Relaxed structures: P-3m1 Sb2Te(0001) on C2/m Ni3Sn4(001)

6 cells of Sb2Te(0001) on 4 of Ni3Sn4(001), with [11-20] along [130]; the film is strained by +4.1% and −2.7% in the plane and −0.7% along its normal. The learned potential PET-MAD placed the film on the substrate, for up to three pairs of terminations. DFT then relaxed up to 6 Å on each side of the interface, with the rest of the substrate held and the rest of the film rigid, and the same atoms of each slab alone.

The strained slab of P-3m1 Sb2Te(0001) alone (36 Sb and 18 Te atoms), relaxed in r2SCAN+rVV10:
54
Lattice="-6.0609 6.0676 0 -10.1015 -6.0676 0 0 0 28.8" pbc="T T F"
Sb -9.948 -2.994 6.824
Sb -5.57 -1.982 6.824
Sb -12.979 0.04 6.824
Sb -8.601 1.052 6.824
Sb -4.224 2.063 6.824
Sb -7.254 5.097 6.824
Sb -9.376 -5.394 8.335
Sb -12.406 -2.36 8.335
Sb -8.029 -1.349 8.335
Sb -3.651 -0.337 8.335
Sb -11.06 1.685 8.335
Sb -6.682 2.696 8.335
Sb -7.469 -3.798 10.682
Sb -10.5 -0.764 10.682
Sb -6.123 0.248 10.682
Sb -1.745 1.259 10.682
Sb -9.153 3.281 10.682
Sb -4.776 4.293 10.682
Sb -9.927 -3.172 12.185
Sb -5.549 -2.161 12.185
Sb -12.957 -0.139 12.185
Sb -8.58 0.873 12.185
Sb -4.202 1.884 12.185
Sb -7.233 4.918 12.185
Te -9.386 -5.465 14.722
Te -12.417 -2.431 14.722
Te -8.04 -1.42 14.722
Te -3.662 -0.408 14.722
Te -11.07 1.614 14.722
Te -6.693 2.626 14.722
Sb -7.472 -3.805 16.398
Sb -10.503 -0.771 16.398
Sb -6.125 0.24 16.398
Sb -1.748 1.252 16.398
Sb -9.156 3.274 16.398
Sb -4.778 4.286 16.398
Te -9.906 -3.229 18.303
Te -5.529 -2.218 18.303
Te -12.936 -0.196 18.303
Te -8.559 0.816 18.303
Te -4.182 1.827 18.303
Te -7.212 4.861 18.303
Sb -12.349 -2.615 20.256
Sb -7.972 -1.604 20.256
Sb -3.595 -0.593 20.256
Sb -15.38 0.419 20.256
Sb -11.002 1.43 20.256
Sb -6.625 2.441 20.256
Te -7.399 -4.024 21.913
Te -10.429 -0.99 21.913
Te -6.052 0.021 21.913
Te -1.674 1.032 21.913
Te -9.082 3.055 21.913
Te -4.705 4.066 21.913

The interface (36 Ni, 36 Sb, 48 Sn and 18 Te atoms), relaxed in r2SCAN+rVV10:
138
Lattice="-6.0609 6.0676 0 -10.1015 -6.0676 0 0 0 44.8" pbc="T T F"
Sn -12.122 -3.918 7.094
Sn -8.082 -3.918 7.094
Sn -10.102 2.15 7.094
Sn -6.061 2.15 7.094
Ni -10.102 -5.504 7.182
Ni -12.122 0.563 7.182
Ni -8.081 0.563 7.182
Ni -4.041 0.563 7.182
Sn -14.144 -1.028 7.554
Sn -10.103 -1.028 7.554
Sn -6.063 -1.028 7.554
Sn -2.022 -1.028 7.554
Ni -10.103 -3.331 8.603
Ni -6.062 -3.331 8.603
Ni -8.083 2.737 8.603
Ni -4.042 2.737 8.603
Sn -10.101 -5.703 9.629
Sn -12.122 0.365 9.629
Sn -8.081 0.365 9.629
Sn -4.04 0.365 9.629
Sn -12.123 -2.874 10.152
Sn -8.082 -2.874 10.152
Sn -10.102 3.193 10.152
Sn -6.062 3.193 10.152
Ni -14.142 -1.2 10.319
Ni -10.101 -1.2 10.319
Ni -6.061 -1.2 10.319
Ni -2.02 -1.2 10.319
Ni -12.122 -0.791 11.952
Ni -8.081 -0.791 11.952
Ni -4.041 -0.791 11.952
Ni -6.061 5.276 11.952
Sn -14.142 0.915 12.068
Sn -10.102 0.915 12.068
Sn -6.061 0.915 12.068
Sn -2.02 0.915 12.068
Sn -10.101 -2.36 12.699
Sn -6.061 -2.36 12.699
Sn -8.081 3.708 12.699
Sn -4.041 3.708 12.699
Ni -10.102 -4.705 13.641
Ni -12.122 1.363 13.641
Ni -8.081 1.363 13.641
Ni -4.041 1.363 13.641
Sn -12.122 -0.983 14.582
Sn -8.081 -0.983 14.582
Sn -4.041 -0.983 14.582
Sn -6.061 5.085 14.582
Sn -8.081 -4.258 15.214
Sn -10.102 1.81 15.214
Sn -6.061 1.81 15.214
Sn -2.02 1.81 15.214
Ni -10.101 -2.551 15.329
Ni -6.061 -2.551 15.329
Ni -8.081 3.516 15.329
Ni -4.041 3.517 15.329
Ni -8.087 -2.141 16.949
Ni -12.143 -2.146 16.958
Ni -4.016 -2.148 16.961
Ni -6.058 3.914 16.974
Sn -14.162 -0.47 17.085
Sn -10.122 -0.462 17.076
Sn -6.032 -0.468 17.097
Sn -1.999 -0.475 17.108
Sn -10.135 -3.699 17.699
Sn -8.039 2.329 17.678
Sn -12.099 2.397 17.694
Sn -4.051 2.351 17.717
Ni -12.164 0.031 18.633
Ni -8.089 -0.015 18.606
Ni -4.005 -0.026 18.684
Ni -6.054 6.051 18.704
Sn -8.127 -2.293 19.615
Sn -9.95 3.711 19.644
Sn -12.202 -2.29 19.659
Sn -6.075 3.712 19.708
Sn -10.152 0.443 20.126
Sn -14.137 0.633 20.133
Ni -10.116 -3.846 20.244
Sn -6.056 0.388 20.197
Sn -1.993 0.564 20.203
Ni -8.054 2.031 20.215
Ni -12.092 2.261 20.222
Ni -4.063 2.098 20.262
Te -5.796 -2.217 22.274
Te -10.07 -3.135 22.635
Te -8.531 1.185 22.65
Te -4.248 2.043 22.746
Te -7.366 5.055 22.716
Te -13.108 -0.092 22.829
Sb -8.055 -1.474 24.211
Sb -3.704 -0.451 24.282
Sb -9.464 -5.458 24.431
Sb -11.098 1.694 24.389
Sb -12.463 -2.493 24.517
Sb -6.718 2.586 24.53
Te -7.495 -3.79 26.247
Te -6.202 0.183 26.278
Te -1.831 1.162 26.343
Te -9.212 3.212 26.307
Te -10.536 -0.81 26.355
Te -4.761 4.251 26.411
Sb -9.946 -3.283 28.283
Sb -5.569 -2.272 28.283
Sb -12.976 -0.249 28.283
Sb -8.599 0.762 28.283
Sb -4.222 1.773 28.283
Sb -7.252 4.807 28.283
Te -12.408 -2.633 29.959
Te -8.031 -1.621 29.959
Te -3.654 -0.61 29.959
Te -15.439 0.401 29.959
Te -11.061 1.412 29.959
Te -6.684 2.424 29.959
Sb -7.491 -3.913 32.496
Sb -10.521 -0.879 32.496
Sb -6.144 0.132 32.496
Sb -1.766 1.143 32.496
Sb -9.174 3.166 32.496
Sb -4.797 4.177 32.496
Sb -9.944 -3.289 33.988
Sb -5.567 -2.277 33.988
Sb -12.974 -0.255 33.988
Sb -8.597 0.757 33.988
Sb -4.22 1.768 33.988
Sb -7.25 4.802 33.988
Sb -12.384 -2.673 36.292
Sb -8.007 -1.662 36.292
Sb -3.63 -0.651 36.292
Sb -15.415 0.36 36.292
Sb -11.038 1.372 36.292
Sb -6.66 2.383 36.292
Sb -7.431 -4.073 37.792
Sb -10.461 -1.04 37.792
Sb -6.084 -0.028 37.792
Sb -1.707 0.983 37.792
Sb -9.114 3.006 37.792
Sb -4.737 4.017 37.792

The strained slab of P-3m1 Sb2Te(0001) alone (36 Sb and 18 Te atoms), relaxed in r2SCAN+rVV10:
54
Lattice="-6.0609 6.0676 0 -10.1015 -6.0676 0 0 0 28.8" pbc="T T F"
Te -9.988 -3.053 6.855
Te -5.611 -2.041 6.857
Te -13.018 -0.019 6.856
Te -8.641 0.993 6.856
Te -4.264 2.005 6.855
Te -7.294 5.038 6.854
Sb -9.428 -5.465 8.512
Sb -12.458 -2.431 8.512
Sb -8.082 -1.42 8.512
Sb -3.703 -0.408 8.511
Sb -11.112 1.614 8.513
Sb -6.734 2.627 8.511
Te -7.481 -3.846 10.466
Te -10.511 -0.813 10.466
Te -6.133 0.199 10.465
Te -1.756 1.21 10.466
Te -9.164 3.232 10.466
Te -4.787 4.243 10.466
Sb -9.925 -3.275 12.405
Sb -5.548 -2.264 12.405
Sb -12.956 -0.242 12.405
Sb -8.579 0.77 12.405
Sb -4.201 1.781 12.405
Sb -7.232 4.815 12.405
Te -12.388 -2.625 14.082
Te -8.01 -1.614 14.082
Te -3.633 -0.602 14.082
Te -15.418 0.409 14.082
Te -11.041 1.42 14.082
Te -6.663 2.431 14.082
Sb -7.47 -3.905 16.618
Sb -10.5 -0.872 16.618
Sb -6.123 0.14 16.618
Sb -1.746 1.151 16.618
Sb -9.153 3.173 16.618
Sb -4.776 4.185 16.618
Sb -9.923 -3.281 18.11
Sb -5.546 -2.269 18.11
Sb -12.954 -0.247 18.11
Sb -8.576 0.764 18.11
Sb -4.199 1.776 18.11
Sb -7.23 4.809 18.11
Sb -12.364 -2.666 20.414
Sb -7.987 -1.654 20.414
Sb -3.609 -0.643 20.414
Sb -15.394 0.368 20.414
Sb -11.017 1.379 20.414
Sb -6.64 2.391 20.414
Sb -7.41 -4.066 21.914
Sb -10.441 -1.032 21.914
Sb -6.064 -0.02 21.914
Sb -1.686 0.991 21.914
Sb -9.094 3.013 21.914
Sb -4.717 4.025 21.914
